Relaxed structures from a DFT study of the Σ5 (310)[001] symmetric tilt grain boundary in rock-salt TiC

They can include metastable forms and reference structures, such as a clean host or a free molecule. Learned potentials proposed many of the starting structures, and made any amorphous part.

The cleaved cell (72 C and 72 Ti atoms, net moment 0.9 μB), relaxed in r2SCAN:
144
Lattice="4.3276 6.8425 0 -4.3276 6.8425 0 0 0 38.6596" pbc="T T F"
C 3.235 5.202 7.126
Ti 1.261 5.196 7.192
Ti 0.882 12.038 7.194
C -3.251 7.066 7.754
C 1.066 7.066 7.753
Ti 3.236 7.12 7.963
Ti -1.092 7.151 7.956
C -1.091 2.277 8.463
C -1.091 9.038 8.477
Ti 1.062 2.211 8.603
Ti 1.08 9.057 8.6
C 1.072 4.312 9.02
C 1.073 11.153 9.025
Ti -1.093 4.251 9.24
Ti -1.093 11.129 9.153
C -1.092 6.355 9.832
Ti -3.251 6.35 9.914
Ti 1.067 6.353 9.912
C 3.235 6.379 9.875
C -3.257 8.421 10.534
C 1.072 8.422 10.531
Ti -1.092 8.421 10.594
Ti 3.236 8.402 10.603
C -1.093 3.638 11.196
C -1.093 10.475 11.204
Ti 1.082 3.618 11.263
Ti 1.061 10.462 11.262
C -3.254 5.673 11.903
Ti -1.091 5.671 11.916
C 1.071 5.672 11.895
Ti 3.236 5.664 11.907
Ti -3.253 7.729 12.608
C -1.092 7.734 12.592
Ti 1.07 7.734 12.6
C 3.239 7.742 12.594
Ti -1.095 2.949 13.278
C 1.076 2.954 13.269
Ti -1.097 9.796 13.275
C 1.074 9.79 13.28
Ti 1.075 4.995 13.948
Ti 1.073 11.838 13.946
C -1.092 4.99 13.984
C -1.088 11.832 13.984
C -3.254 7.039 14.649
Ti -1.084 7.048 14.595
Ti 3.236 7.047 14.596
C 1.071 7.053 14.614
C -1.097 2.274 15.325
Ti 1.077 2.288 15.314
C -1.088 9.122 15.326
Ti 1.078 9.112 15.301
Ti -1.096 4.346 15.982
Ti -1.078 11.188 15.98
C 1.07 4.311 16.077
C 1.076 11.144 16.13
Ti -3.249 6.4 16.598
Ti 1.072 6.372 16.577
C -1.096 6.4 16.722
C 3.278 6.391 16.698
Ti 3.23 8.443 17.216
Ti -1.123 8.461 17.22
C -3.272 8.467 17.33
C 1.063 8.402 17.477
Ti 1.081 3.652 18.109
Ti 1.077 10.402 18.077
C -1.101 3.59 18.389
C -1.058 10.438 18.388
C 1.493 7.511 18.585
Ti -0.996 5.718 18.662
Ti 3.12 5.731 18.651
C 1.096 5.996 18.65
C -2.934 8.041 18.652
C 1.071 1.818 19.915
Ti -1.027 1.745 20.006
Ti -1.199 8.66 20.018
C -1.064 6.613 20.572
C 3.296 6.574 20.592
Ti 1.092 6.479 20.728
Ti -3.23 6.558 20.729
C 1.099 11.401 21.285
Ti -1.086 4.578 21.442
C 1.086 4.585 21.366
Ti -1.05 11.427 21.451
C -1.097 2.513 21.897
C -1.06 9.372 21.92
Ti 1.089 2.538 21.989
Ti 1.09 9.418 22.12
C -3.234 7.293 22.664
Ti -1.054 7.32 22.717
C 1.093 7.325 22.669
Ti 3.244 7.315 22.72
C -1.071 5.249 23.364
Ti -3.232 5.28 23.428
Ti 1.092 5.252 23.417
C 3.259 5.25 23.368
C 1.094 10.042 24.048
Ti -1.058 3.206 24.097
C 1.093 3.195 24.052
Ti -1.089 10.05 24.102
Ti -3.235 8.007 24.73
C -1.073 7.998 24.728
C 3.259 7.999 24.73
Ti 1.093 7.992 24.752
C -3.236 5.934 25.421
Ti -1.069 5.947 25.421
C 1.094 5.939 25.421
Ti 3.254 5.947 25.427
C -1.072 3.891 26.124
Ti 1.093 3.885 26.103
C -1.072 10.735 26.127
Ti 1.096 10.73 26.107
Ti -1.07 1.829 26.761
C 1.09 1.833 26.799
Ti -1.075 8.672 26.764
C 1.094 8.681 26.795
Ti -3.235 6.61 27.455
C -1.076 6.61 27.458
Ti 1.097 6.613 27.455
C 3.264 6.616 27.479
Ti -1.075 4.568 28.09
Ti -1.075 11.388 28.096
C 1.1 4.565 28.204
C 1.091 11.42 28.229
Ti 1.084 2.503 28.798
Ti 1.098 9.356 28.793
C -1.072 2.54 28.872
C -1.059 9.386 28.878
Ti -1.038 7.34 29.377
Ti 3.25 7.312 29.401
C -3.276 7.296 29.534
C 1.065 7.291 29.483
Ti -3.205 5.202 30.227
Ti 1.134 5.175 30.177
C -1.036 5.316 30.518
C 3.278 5.331 30.703
Ti -1.064 3.254 30.79
Ti -1.053 9.903 30.866
C 1.065 3.085 30.993
C 1.166 9.905 31.016
C -1.529 6.408 31.342
C 2.661 6.384 31.351
Ti 1.117 7.887 31.395
Ti -3.141 7.951 31.409
C -1.068 7.76 31.534
